Relaxed structures from a DFT study of interstitial H near the interface of Al2O3 on GaN(0001)

They can include metastable forms and reference structures, such as a clean host or a free molecule. Learned potentials proposed many of the starting structures, and made any amorphous part.

A periodic cell (Al52Ga75H5N75O79, charge +1), relaxed in r2SCAN:
286
Lattice="11.4785 0 0 -0.4415 11.47 0 -0.3313 -0.3754 23.6772" pbc="T T T"
N 7.861 5.514 0.047
N 0.797 10.085 0.028
N 8.74 2.462 0.095
N 2.527 4.01 0.075
N 10.947 4.788 0.113
N 4.764 6.284 0.141
N 6.54 0.178 0.232
N 0.337 1.689 0.178
N 1.689 7.063 0.245
N 3.925 9.365 0.177
N 10.043 7.836 0.297
N 6.972 8.569 0.304
N 9.143 10.884 0.269
Ga 5.159 1.497 0.676
Ga 2.16 2.196 0.699
Ga 7.357 3.737 0.679
Ga 4.312 4.48 0.742
Ga 2.549 10.628 0.739
Ga 10.477 3.009 0.766
Ga 1.222 5.243 0.798
Ga 9.586 6.006 0.82
Ga 6.547 6.731 0.835
Ga 3.484 7.576 0.817
Ga 0.35 8.356 0.837
Ga 10.966 11.341 0.786
Ga 8.302 0.739 0.852
Ga 8.724 9.099 0.948
Ga 5.648 9.862 0.886
N 5.188 1.451 2.659
N 2.115 2.204 2.664
N 10.504 2.975 2.713
N 7.399 3.734 2.669
N 4.31 4.499 2.701
N 1.228 5.266 2.736
N 2.543 10.624 2.7
N 10.954 11.377 2.727
N 8.291 0.696 2.775
N 9.615 6.018 2.76
N 6.53 6.783 2.765
N 3.442 7.567 2.75
N 0.358 8.332 2.766
N 8.737 9.098 2.847
N 5.644 9.868 2.798
Ga 3.434 0.94 3.341
Ga 5.641 3.224 3.334
Ga 6.511 0.202 3.385
Ga 0.357 1.7 3.356
Ga 8.731 2.489 3.373
Ga 2.551 3.979 3.357
Ga 10.947 4.748 3.392
Ga 7.848 5.495 3.381
Ga 4.756 6.274 3.377
Ga 1.677 7.045 3.395
Ga 10.071 7.802 3.413
Ga 6.96 8.574 3.425
Ga 3.862 9.36 3.389
Ga 0.797 10.117 3.401
Ga 9.187 10.898 3.417
N 6.522 0.188 5.325
N 3.427 0.937 5.298
N 0.35 1.693 5.311
N 8.743 2.472 5.324
N 5.646 3.227 5.29
N 2.543 3.984 5.313
N 10.946 4.747 5.341
N 7.853 5.515 5.322
N 4.758 6.29 5.32
N 1.667 7.042 5.339
N 3.865 9.357 5.33
N 0.786 10.107 5.342
N 10.068 7.805 5.352
N 6.969 8.589 5.359
N 9.189 10.887 5.355
Ga 4.316 4.497 5.932
Ga -0.082 -0.081 5.999
Ga 8.293 0.686 5.971
Ga 5.186 1.452 5.953
Ga 2.106 2.202 5.972
Ga 10.512 2.961 5.983
Ga 7.408 3.735 5.959
Ga 1.229 5.259 5.989
Ga 9.616 6.02 5.976
Ga 6.533 6.794 5.958
Ga 3.432 7.567 5.96
Ga 0.351 8.323 5.993
Ga 8.751 9.094 5.981
Ga 5.635 9.873 5.964
Ga 2.545 10.633 5.979
N 8.298 0.671 7.918
N 5.176 1.451 7.896
N 2.098 2.199 7.932
N 10.521 2.949 7.942
N 7.416 3.736 7.904
N 4.315 4.507 7.872
N 9.611 6.018 7.921
N 6.544 6.811 7.897
N 3.427 7.573 7.904
N 0.351 8.314 7.942
N 8.77 9.092 7.926
N 5.634 9.881 7.906
N 2.534 10.631 7.924
N -0.069 -0.094 7.952
N 1.22 5.258 7.958
Ga 8.739 2.452 8.548
Ga 5.638 3.232 8.509
Ga 2.573 3.975 8.543
Ga 4.77 6.297 8.486
Ga 6.982 8.616 8.51
Ga 3.864 9.365 8.538
Ga 6.516 0.204 8.551
Ga 3.424 0.934 8.585
Ga 0.354 1.669 8.633
Ga 10.908 4.745 8.579
Ga 7.845 5.524 8.558
Ga 1.678 7.054 8.575
Ga 10.069 7.787 8.585
Ga 0.794 10.084 8.615
Ga 9.198 10.882 8.579
N 5.636 3.252 10.435
N 4.781 6.317 10.407
N 6.995 8.664 10.44
N 6.496 0.248 10.494
N 3.402 0.93 10.54
N 8.74 2.454 10.485
N 2.6 3.972 10.505
N 7.816 5.529 10.519
N 10.073 7.753 10.538
N 3.854 9.377 10.478
N 9.221 10.889 10.526
N 0.351 1.638 10.633
N 10.877 4.741 10.553
N 1.696 7.028 10.557
N 0.804 10.021 10.579
Ga 1.226 5.215 10.998
Ga 5.64 9.922 11.042
Ga 10.476 2.927 11.141
Ga 7.393 3.719 11.06
Ga 4.377 4.555 11.062
Ga 6.512 6.867 11.054
Ga 3.488 7.587 11.072
Ga 8.777 9.112 11.082
Ga 8.283 0.668 11.178
Ga 5.157 1.514 11.16
Ga 2.127 2.214 11.214
Ga 0.342 8.239 11.245
Ga 2.541 10.617 11.205
Ga 9.537 6.018 11.263
Ga -0.507 11.274 11.296
H 8.316 0.622 12.713
O 1.098 5.033 12.831
O 6.58 7.385 12.819
O 7.319 3.376 12.891
O 4.758 4.754 12.911
O 3.873 7.5 12.874
O 9.08 8.969 12.915
O 5.353 10.003 12.859
O 4.841 1.881 12.951
O 1.837 2.465 13.063
O 10.391 3.005 13.083
O 9.028 6.13 13.126
O -0.244 10.72 13.096
O 2.562 10.866 13.09
O 0.226 7.867 13.162
Al 8.141 7.675 13.635
Al 5.602 3.29 13.741
Al 0.499 3.599 13.785
Al 5.284 8.382 13.772
Al 8.731 2.895 13.888
Al 4.017 6.056 13.897
Al 0.833 6.386 13.924
Al 4.19 10.925 13.896
Al 10.576 9.213 14.052
Al 1.138 11.16 14.302
Al 2.807 2.422 14.565
O 8.645 1.33 14.766
O -0.302 5.243 14.815
O 2.419 6.199 14.755
O 6.967 8.615 14.836
Al 9.332 5.729 14.895
O 4.231 9.428 14.922
O 5.525 0.459 15.034
O 4.106 3.597 14.996
O 5.081 6.846 15.031
O 9.65 7.615 15.098
O 0.406 0.801 15.171
O 3.018 0.771 15.247
O 8.98 4.005 15.201
O 0.726 9.65 15.238
O 9.449 10.236 15.217
O 6.632 2.97 15.251
Al 10.137 0.495 15.37
O 1.323 3.174 15.384
Al 7.014 1.168 15.605
O 7.529 5.928 15.652
Al 7.96 9.63 15.925
Al 6.495 7.308 16.077
Al 7.461 4.214 16.295
Al 4.484 0.84 16.501
Al 2.41 6.48 16.501
Al 0.604 1.962 16.642
Al -0.162 5.03 16.61
Al 4.045 9.172 16.599
O 7.252 11.075 16.554
Al 4.35 3.965 16.72
O 2.577 8.211 16.845
O 10.315 1.402 16.866
O 0.752 6.439 16.934
Al 0.989 9.128 16.889
O 9.734 5.82 16.97
Al 9.628 7.609 16.989
O 7.971 8.264 17.075
O 6.136 1.41 17.238
O 3.813 2.376 17.284
O 5.296 8.059 17.275
O 5.922 4.53 17.377
O 3.246 5.224 17.42
O 10.791 8.881 17.438
O -0.062 3.529 17.522
O 3.96 10.74 17.451
O 8.484 3.811 17.813
Al 9.552 2.444 18.036
Al 7.145 0.323 18.08
O 1.5 1.397 18.13
O 1.57 9.854 18.492
Al 9.085 5.358 18.672
O 8.483 1.158 18.767
Al 4.993 7.643 18.941
Al 3.291 2.321 18.966
O 9.692 7.236 19.023
Al 10.291 9.287 19.116
Al 1.532 -0.02 19.216
Al 5.889 4.637 19.196
O 5.917 10.676 19.224
O 2.121 3.677 19.344
Al 4.085 10.646 19.341
O -0.629 11.01 19.315
Al 0.297 3.458 19.391
Al 2.914 5.309 19.368
O 4.64 6.013 19.43
O 3.769 8.797 19.436
O 8.697 10.087 19.358
O 10.543 2.188 19.529
O 10.703 4.958 19.465
O 1.677 6.641 19.474
O 3.403 0.605 19.591
H 7.199 7.118 19.643
O 6.616 7.93 19.637
Al 9.859 0.488 19.681
O 4.801 3.282 19.671
O 7.515 5.379 19.655
Al 1.945 8.441 19.66
Al -0.195 6.663 19.822
Al 7.147 9.601 19.823
O 0.126 8.5 20.1
O 1.59 -0.284 21.136
O 6.718 2.077 21.322
O 0.533 3.628 21.313
O 3.062 5.139 21.298
O 3.994 10.632 21.308
O 9.279 0.6 21.404
O 3.398 2.289 21.542
Al 5.231 2.935 21.549
O 5.83 4.778 21.497
O 2.071 8.65 21.472
O 8.93 3.876 21.557
O 10.759 6.319 21.56
O 7.218 9.656 21.588
Al 3.171 0.461 21.675
Al 7.599 5.146 21.715
O 7.979 6.965 21.734
O 4.942 7.682 21.706
O 10.014 9.258 21.735
Al 0.489 9.589 21.767
Al 8.33 2.126 21.886
Al 2.234 3.65 21.868
Al 10.596 4.518 21.909
Al 4.504 5.912 21.953
Al 3.697 9.019 22.002
Al 8.74 10.454 22.13
Al 9.631 7.536 22.153
Al 6.647 8.082 22.167
H -0.011 1.297 22.834
H 6.223 -0.231 22.888
H 1.357 6.715 22.902
N 3.099 0.512 23.644
N 5.263 2.878 23.635

A periodic cell (Al52Ga75H5N75O79, charge +1), relaxed in r2SCAN:
286
Lattice="11.4785 0 0 -0.4415 11.47 0 -0.3313 -0.3754 23.6772" pbc="T T T"
N 0.791 10.089 0.031
N 8.733 2.464 0.102
N 2.524 4.009 0.076
N 10.939 4.79 0.109
N 6.539 0.177 0.224
N 0.332 1.691 0.185
N 7.854 5.495 0.2
N 4.761 6.267 0.156
N 1.681 7.062 0.245
N 6.966 8.549 0.17
N 3.908 9.365 0.183
N 10.038 7.827 0.298
N 9.149 10.886 0.277
Ga 5.155 1.489 0.669
Ga 2.155 2.196 0.703
Ga 7.34 3.699 0.745
Ga 2.544 10.629 0.743
Ga 10.473 3.009 0.772
Ga 4.309 4.472 0.754
Ga 1.22 5.242 0.797
Ga 6.525 6.774 0.843
Ga 3.477 7.574 0.815
Ga 0.344 8.362 0.836
Ga 5.665 9.838 0.835
Ga 10.964 11.339 0.796
Ga 8.301 0.73 0.852
Ga 9.613 6.013 0.869
Ga 8.689 9.088 0.905
N 5.185 1.447 2.656
N 2.112 2.204 2.668
N 10.501 2.975 2.719
N 7.393 3.721 2.708
N 4.308 4.494 2.711
N 1.225 5.264 2.737
N 3.437 7.562 2.749
N 2.541 10.623 2.702
N 10.953 11.376 2.734
N 8.289 0.693 2.774
N 9.62 6.018 2.79
N 6.524 6.794 2.771
N 0.354 8.333 2.766
N 8.724 9.091 2.818
N 5.65 9.859 2.764
Ga 3.432 0.937 3.342
Ga 6.507 0.191 3.372
Ga 0.355 1.698 3.361
Ga 8.733 2.478 3.389
Ga 5.63 3.213 3.352
Ga 2.547 3.978 3.361
Ga 10.95 4.744 3.407
Ga 7.84 5.498 3.384
Ga 4.752 6.273 3.379
Ga 1.672 7.045 3.395
Ga 10.065 7.811 3.414
Ga 6.957 8.58 3.428
Ga 3.868 9.358 3.374
Ga 0.797 10.115 3.404
Ga 9.182 10.888 3.406
N 6.519 0.183 5.316
N 3.426 0.935 5.298
N 0.349 1.692 5.314
N 8.744 2.468 5.335
N 5.642 3.223 5.302
N 2.541 3.983 5.316
N 7.85 5.514 5.325
N 4.757 6.288 5.322
N 1.665 7.041 5.34
N 3.868 9.355 5.321
N 0.786 10.105 5.343
N 9.187 10.882 5.348
N 10.947 4.745 5.351
N 10.065 7.808 5.353
N 6.968 8.59 5.36
Ga 4.313 4.497 5.936
Ga -0.084 -0.084 5.996
Ga 8.29 0.679 5.969
Ga 5.186 1.445 5.955
Ga 2.106 2.199 5.974
Ga 10.513 2.958 5.99
Ga 7.408 3.734 5.962
Ga 1.229 5.259 5.995
Ga 9.614 6.022 5.976
Ga 6.531 6.794 5.96
Ga 3.431 7.568 5.958
Ga 0.35 8.322 5.994
Ga 8.749 9.094 5.986
Ga 5.633 9.871 5.965
Ga 2.546 10.629 5.975
N -0.07 -0.096 7.949
N 8.296 0.667 7.916
N 5.177 1.448 7.897
N 2.099 2.197 7.932
N 10.522 2.948 7.945
N 7.417 3.736 7.906
N 4.316 4.509 7.874
N 9.611 6.019 7.921
N 6.544 6.811 7.899
N 3.429 7.574 7.902
N 0.352 8.312 7.943
N 8.769 9.091 7.93
N 5.634 9.88 7.908
N 2.536 10.628 7.921
N 1.222 5.258 7.962
Ga 8.74 2.449 8.545
Ga 5.638 3.231 8.507
Ga 2.575 3.973 8.543
Ga 4.771 6.299 8.49
Ga 6.981 8.615 8.515
Ga 3.865 9.364 8.541
Ga 6.516 0.201 8.555
Ga 3.424 0.93 8.583
Ga 0.354 1.667 8.631
Ga 10.908 4.746 8.58
Ga 7.846 5.525 8.559
Ga 1.681 7.056 8.575
Ga 10.07 7.786 8.586
Ga 0.794 10.084 8.613
Ga 9.198 10.881 8.58
N 5.637 3.252 10.432
N 4.785 6.319 10.411
N 6.995 8.662 10.445
N 6.495 0.248 10.498
N 3.402 0.927 10.538
N 8.742 2.451 10.481
N 2.606 3.97 10.503
N 7.819 5.531 10.52
N 10.075 7.752 10.539
N 3.858 9.377 10.481
N 9.222 10.889 10.526
N 0.351 1.637 10.627
N 10.881 4.742 10.554
N 1.703 7.03 10.557
N 0.806 10.022 10.578
Ga 1.232 5.215 10.989
Ga 5.641 9.921 11.049
Ga 10.477 2.927 11.136
Ga 7.397 3.718 11.05
Ga 4.381 4.555 11.063
Ga 6.516 6.866 11.065
Ga 3.495 7.588 11.081
Ga 8.779 9.111 11.083
Ga 8.284 0.669 11.178
Ga 5.155 1.516 11.158
Ga 2.127 2.212 11.206
Ga 0.346 8.24 11.241
Ga 2.543 10.615 11.206
Ga 9.54 6.017 11.266
Ga -0.506 11.275 11.294
H 8.317 0.619 12.713
O 1.127 5.032 12.821
O 6.591 7.381 12.832
O 4.818 1.906 12.939
O 7.323 3.373 12.877
O 4.779 4.77 12.91
O 3.893 7.51 12.883
O 9.084 8.971 12.914
O 5.36 9.997 12.868
O 1.826 2.454 13.053
O 10.393 3.008 13.078
O 9.034 6.127 13.13
O -0.241 10.726 13.095
O 2.57 10.853 13.092
O 0.238 7.868 13.155
Al 8.154 7.676 13.644
Al 5.606 3.295 13.727
Al 0.503 3.606 13.772
Al 5.306 8.384 13.791
Al 8.731 2.897 13.882
Al 4.041 6.066 13.903
Al 0.858 6.389 13.909
Al 4.191 10.901 13.909
Al 10.582 9.214 14.05
Al 1.143 11.159 14.299
Al 2.813 2.41 14.538
O 2.439 6.204 14.748
O 8.652 1.33 14.759
O -0.282 5.237 14.784
O 6.977 8.615 14.848
Al 9.351 5.727 14.898
O 5.525 0.467 15.018
O 4.101 3.589 14.975
O 4.259 9.424 14.953
O 5.088 6.852 15.063
O 9.663 7.627 15.081
O 0.415 0.799 15.179
O 3.019 0.767 15.24
O 6.644 2.97 15.223
O 8.982 4.005 15.197
O 0.735 9.647 15.226
O 9.453 10.244 15.217
Al 10.143 0.501 15.368
O 1.329 3.18 15.375
Al 7.017 1.17 15.589
O 7.543 5.936 15.671
Al 7.966 9.64 15.932
Al 6.512 7.317 16.112
Al 7.454 4.215 16.278
Al 4.49 0.843 16.492
Al 2.442 6.501 16.492
Al 0.61 1.97 16.638
Al -0.1 5.025 16.569
Al 4.081 9.171 16.638
O 7.248 11.085 16.553
Al 4.316 3.955 16.691
O 2.598 8.226 16.85
O 10.318 1.421 16.86
O 9.787 5.826 16.904
O 0.778 6.456 16.902
Al 1.006 9.139 16.879
Al 9.657 7.625 16.963
O 7.998 8.272 17.076
O 6.141 1.434 17.214
O 3.804 2.371 17.277
O 5.893 4.498 17.324
O 5.34 8.072 17.339
O 3.235 5.216 17.41
O 10.802 8.903 17.418
O -0.048 3.544 17.515
O 3.973 10.756 17.457
O 8.489 3.836 17.818
Al 9.553 2.458 18.032
Al 7.14 0.351 18.074
O 1.502 1.42 18.143
O 1.564 9.875 18.48
Al 9.157 5.396 18.571
O 8.48 1.183 18.76
Al 3.261 2.32 18.95
O 9.723 7.22 18.969
Al 5.049 7.701 19.04
Al 5.823 4.667 19.111
Al 10.287 9.314 19.088
Al 1.529 -0.011 19.219
O 5.912 10.749 19.241
O 2.119 3.692 19.345
O 7.464 5.569 19.331
O 8.689 10.105 19.347
O -0.634 11.033 19.301
Al 0.299 3.466 19.386
Al 2.912 5.328 19.363
O 4.633 6.035 19.405
O 3.747 8.825 19.434
Al 4.088 10.664 19.353
O 10.538 2.206 19.526
O 10.705 4.964 19.46
O 1.674 6.654 19.471
O 3.395 0.615 19.598
H 7.32 6.504 19.626
Al 9.849 0.499 19.677
O 4.8 3.306 19.667
Al 1.94 8.46 19.651
Al -0.186 6.678 19.815
Al 7.127 9.642 19.84
O 6.539 8.017 19.896
O 0.111 8.517 20.078
O 1.576 -0.274 21.137
O 6.716 2.078 21.318
O 0.528 3.635 21.312
O 3.079 5.125 21.295
O 3.979 10.633 21.321
O 9.295 0.619 21.409
O 3.405 2.294 21.543
Al 5.233 2.941 21.529
O 5.897 4.818 21.486
O 2.04 8.658 21.47
O 8.889 3.915 21.573
O 10.781 6.331 21.553
O 7.241 9.712 21.613
Al 3.163 0.464 21.678
O 8.001 6.856 21.739
O 4.844 7.655 21.728
O 10.011 9.247 21.744
Al 0.472 9.594 21.766
Al 8.322 2.121 21.892
Al 2.233 3.648 21.868
Al 10.592 4.535 21.898
Al 6.626 8.057 21.937
Al 7.594 5.108 22.026
Al 4.501 5.904 21.972
Al 3.664 9.016 22.009
Al 8.752 10.465 22.139
Al 9.626 7.519 22.154
H -0.018 1.295 22.84
H 6.236 -0.228 22.88
H 1.346 6.718 22.902
N 3.09 0.515 23.646
N 5.265 2.88 23.636

A periodic cell (Al52Ga75H5N75O79, charge +1), relaxed in r2SCAN:
286
Lattice="11.4785 0 0 -0.4415 11.47 0 -0.3313 -0.3754 23.6772" pbc="T T T"
N 7.866 5.502 0.04
N 8.738 2.457 0.127
N 2.524 4.006 0.076
N 0.803 10.095 0.081
N 6.536 0.171 0.234
N 0.335 1.687 0.206
N 10.954 4.774 0.162
N 4.749 6.27 0.18
N 6.966 8.553 0.156
N 3.897 9.359 0.178
N 1.681 7.061 0.268
N 10.045 7.832 0.336
N 9.158 10.893 0.296
Ga 5.158 1.486 0.681
Ga 2.157 2.198 0.714
Ga 7.35 3.74 0.689
Ga 10.472 2.998 0.801
Ga 4.31 4.467 0.756
Ga 1.231 5.238 0.823
Ga 9.575 5.997 0.833
Ga 6.555 6.75 0.787
Ga 3.478 7.573 0.833
Ga 5.66 9.827 0.828
Ga 2.557 10.631 0.771
Ga 10.965 11.343 0.83
Ga 8.293 0.729 0.865
Ga 0.349 8.357 0.869
Ga 8.68 9.092 0.909
N 5.181 1.442 2.667
N 2.108 2.201 2.681
N 10.496 2.967 2.742
N 7.391 3.73 2.68
N 4.303 4.488 2.716
N 6.528 6.786 2.739
N 2.541 10.621 2.724
N 8.281 0.69 2.786
N 1.225 5.261 2.758
N 9.606 6.012 2.772
N 3.433 7.562 2.764
N 0.351 8.329 2.791
N 8.716 9.092 2.824
N 5.642 9.852 2.762
N 10.949 11.374 2.761
Ga 5.635 3.214 3.341
Ga 6.5 0.182 3.375
Ga 3.429 0.937 3.354
Ga 0.351 1.697 3.377
Ga 8.717 2.482 3.385
Ga 2.547 3.973 3.373
Ga 10.938 4.746 3.402
Ga 7.833 5.496 3.378
Ga 4.758 6.27 3.366
Ga 1.671 7.04 3.41
Ga 10.052 7.802 3.407
Ga 6.948 8.568 3.417
Ga 3.867 9.354 3.386
Ga 0.794 10.112 3.419
Ga 9.171 10.886 3.417
N 6.508 0.176 5.322
N 3.417 0.931 5.311
N 0.34 1.688 5.33
N 8.728 2.465 5.337
N 5.635 3.218 5.298
N 2.533 3.977 5.329
N 7.837 5.51 5.324
N 4.75 6.284 5.317
N 3.86 9.351 5.333
N 10.934 4.744 5.351
N 1.656 7.036 5.352
N 10.052 7.803 5.353
N 6.955 8.584 5.356
N 0.776 10.1 5.356
N 9.173 10.878 5.359
Ga 4.309 4.493 5.933
Ga 11.381 -0.091 5.999
Ga 8.275 0.676 5.974
Ga 5.179 1.442 5.956
Ga 2.097 2.194 5.982
Ga 10.498 2.957 5.985
Ga 7.394 3.731 5.963
Ga 1.217 5.254 5.993
Ga 9.601 6.018 5.973
Ga 6.519 6.792 5.958
Ga 3.424 7.561 5.959
Ga 0.337 8.315 5.995
Ga 8.733 9.088 5.984
Ga 5.625 9.867 5.971
Ga 2.537 10.623 5.981
N 8.276 0.663 7.927
N 5.164 1.443 7.902
N 2.086 2.189 7.943
N 10.503 2.944 7.943
N 7.397 3.73 7.913
N 4.306 4.503 7.877
N 9.592 6.012 7.922
N 6.526 6.811 7.901
N 3.413 7.566 7.905
N 0.336 8.303 7.946
N 8.748 9.086 7.932
N 5.619 9.881 7.918
N 2.52 10.618 7.927
N -0.089 -0.107 7.951
N 1.205 5.252 7.961
Ga 8.724 2.445 8.547
Ga 5.619 3.221 8.516
Ga 2.56 3.972 8.535
Ga 4.754 6.294 8.489
Ga 6.961 8.613 8.522
Ga 3.851 9.355 8.543
Ga 6.496 0.2 8.573
Ga 3.415 0.916 8.58
Ga 0.331 1.658 8.618
Ga 10.893 4.739 8.574
Ga 7.824 5.521 8.554
Ga 1.665 7.046 8.576
Ga 10.051 7.783 8.578
Ga 0.776 10.075 8.613
Ga 9.179 10.876 8.582
N 4.761 6.316 10.412
N 6.465 0.257 10.529
N 3.389 0.903 10.537
N 8.727 2.447 10.487
N 5.611 3.237 10.452
N 2.588 3.968 10.495
N 7.789 5.526 10.516
N 10.05 7.751 10.53
N 6.967 8.666 10.456
N 3.839 9.366 10.482
N 9.2 10.886 10.53
N 0.321 1.621 10.61
N 10.862 4.735 10.551
N 1.684 7.015 10.563
N 0.782 10.009 10.579
Ga 7.378 3.711 11.047
Ga 1.21 5.202 11
Ga 2.103 2.193 11.141
Ga 10.464 2.92 11.135
Ga 4.361 4.554 11.06
Ga 6.488 6.866 11.065
Ga 3.473 7.583 11.085
Ga 8.756 9.108 11.078
Ga 5.609 9.926 11.074
Ga 8.266 0.667 11.189
Ga 5.108 1.517 11.193
Ga 9.518 6.015 11.235
Ga 0.322 8.223 11.237
Ga 2.52 10.59 11.209
Ga -0.526 11.26 11.297
H 8.313 0.618 12.725
O 1.09 4.987 12.838
O 6.54 7.386 12.835
O 7.313 3.338 12.873
O 4.797 4.791 12.898
O 3.867 7.52 12.893
O 9.048 8.971 12.913
O 5.292 10.03 12.887
O 4.675 1.984 12.997
O 1.854 2.385 12.974
O 10.419 2.983 13.089
O 8.997 6.135 13.088
O 0.201 7.824 13.138
O -0.268 10.691 13.105
O 2.528 10.789 13.092
Al 8.102 7.682 13.63
Al 5.619 3.334 13.748
Al 0.586 3.494 13.742
Al 5.261 8.42 13.798
Al 8.746 2.893 13.882
Al 4.047 6.067 13.895
Al 0.85 6.362 13.913
Al 10.555 9.187 14.041
Al 4.12 10.934 13.982
Al 1.127 11.056 14.319
Al 2.995 2.33 14.36
O 2.443 6.176 14.728
O 8.689 1.337 14.772
Al 9.36 5.727 14.808
O 6.937 8.636 14.837
O -0.29 5.316 14.872
O 5.588 0.485 15.008
O 4.157 3.607 14.98
O 9.602 7.617 15.039
O 4.253 9.445 14.994
O 5.058 6.852 15.086
O 0.483 0.729 15.211
O 3.145 0.686 15.163
O 6.676 2.993 15.222
O 8.974 4.049 15.158
O 0.666 9.519 15.235
O 9.435 10.248 15.233
O 1.462 3.09 15.27
Al 10.2 0.507 15.368
Al 7.055 1.202 15.596
O 7.562 5.984 15.684
Al 7.909 9.691 15.902
Al 6.474 7.337 16.12
Al 7.46 4.25 16.266
Al 4.538 0.859 16.498
Al 2.517 6.524 16.453
Al 0.711 2.041 16.592
O 7.248 11.124 16.573
Al 4.335 3.967 16.706
Al -0.115 5.226 16.663
Al 4.102 9.204 16.686
O 10.392 1.55 16.784
O 0.792 6.733 16.795
Al 9.504 7.65 16.846
Al 0.932 8.813 16.848
O 2.676 8.22 16.86
O 9.777 5.924 17.089
O 7.923 8.335 17.069
O 6.171 1.485 17.216
O 3.829 2.371 17.271
O 5.919 4.534 17.356
O 3.206 5.216 17.402
O 5.345 8.082 17.371
O 0.158 3.686 17.459
O 10.684 8.785 17.463
O 4.013 10.787 17.493
O 8.522 3.818 17.731
Al 9.537 2.437 17.988
Al 7.133 0.387 18.087
O 1.55 1.439 18.11
O 1.47 9.786 18.437
O 8.521 1.166 18.742
Al 9.051 5.276 18.706
Al 3.292 2.318 18.953
Al 1.586 -0.02 19.145
Al 5.078 7.694 19.081
Al 10.362 9.454 19.059
Al 5.88 4.625 19.186
Al 0.343 3.51 19.339
O 9.394 7.094 19.253
O 5.931 10.814 19.283
O -0.601 11.13 19.252
O 10.559 2.27 19.449
O 2.162 3.688 19.375
O 10.741 5.005 19.414
Al 2.941 5.329 19.382
O 4.656 6.019 19.405
O 3.738 8.827 19.447
O 8.74 10.111 19.405
Al 4.114 10.664 19.393
O 1.66 6.632 19.466
O 3.386 0.589 19.59
Al 1.913 8.447 19.636
Al 9.893 0.571 19.707
O 4.81 3.263 19.671
O 7.527 5.15 19.717
H 8.626 7.302 19.815
Al -0.179 6.638 19.924
O 6.54 8.105 19.93
Al 7.145 9.713 19.882
O 0.03 8.443 20.013
O 1.571 -0.286 21.132
O 6.742 2.093 21.341
O 0.534 3.637 21.3
O 3.049 5.151 21.308
O 3.967 10.625 21.336
O 9.352 0.65 21.425
O 5.801 4.777 21.546
O 1.992 8.653 21.456
O 3.403 2.281 21.552
Al 5.24 2.939 21.562
O 8.975 3.855 21.592
O 10.792 6.295 21.622
O 7.269 9.764 21.648
Al 3.15 0.461 21.696
Al 7.599 5.116 21.677
O 8.048 6.935 21.708
O 4.835 7.65 21.726
O 10.072 9.268 21.79
Al 0.483 9.631 21.843
Al 8.346 2.139 21.927
Al 2.236 3.647 21.859
Al 6.636 8.083 21.914
Al 10.616 4.489 21.977
Al 4.48 5.9 22.003
Al 3.639 8.997 22
Al 9.655 7.531 22.208
Al 8.792 10.486 22.158
H 6.241 -0.23 22.891
H -0.024 1.291 22.863
H 1.343 6.709 22.926
N 5.261 2.866 23.65
N 3.088 0.511 23.66
